Relaxed surfaces of Cr3Te12Zn2Al4 (C2/m)

Miller indices refer to the conventional cell with roughly a = 7.1 Å, b = 12.4 Å, c = 13.9 Å, beta = 90.1°. A slab's termination, or an adsorbate's site, needn't be the most stable one. Unless it was free, the lattice is the bulk crystal's, which may come from another functional.

A (001) slab (4 Al, 3 Cr, 12 Te and 2 Zn atoms, net moment 10 μB), relaxed in r2SCAN+rVV10:
21
Lattice="7.1684 0 0 3.5842 6.2075 0 0 0 24.587" pbc="T T F"
Te 5.981 2.077 7.14
Te 2.397 4.131 7.14
Te 2.381 0 7.166
Al 8.361 2.078 8.245
Al 4.777 4.129 8.245
Zn 4.789 0 8.275
Te 4.811 0 10.877
Te 8.362 2.092 10.863
Te 4.778 4.115 10.863
Cr 0.01 0 12.294
Cr 3.594 2.021 12.294
Cr 7.178 4.187 12.294
Te 2.378 0 13.71
Te 5.995 2.092 13.724
Te 2.411 4.115 13.724
Zn 2.4 0 16.312
Al 5.996 2.078 16.342
Al 2.412 4.129 16.342
Te 4.807 0 17.421
Te 1.208 2.077 17.447
Te 4.792 4.131 17.447
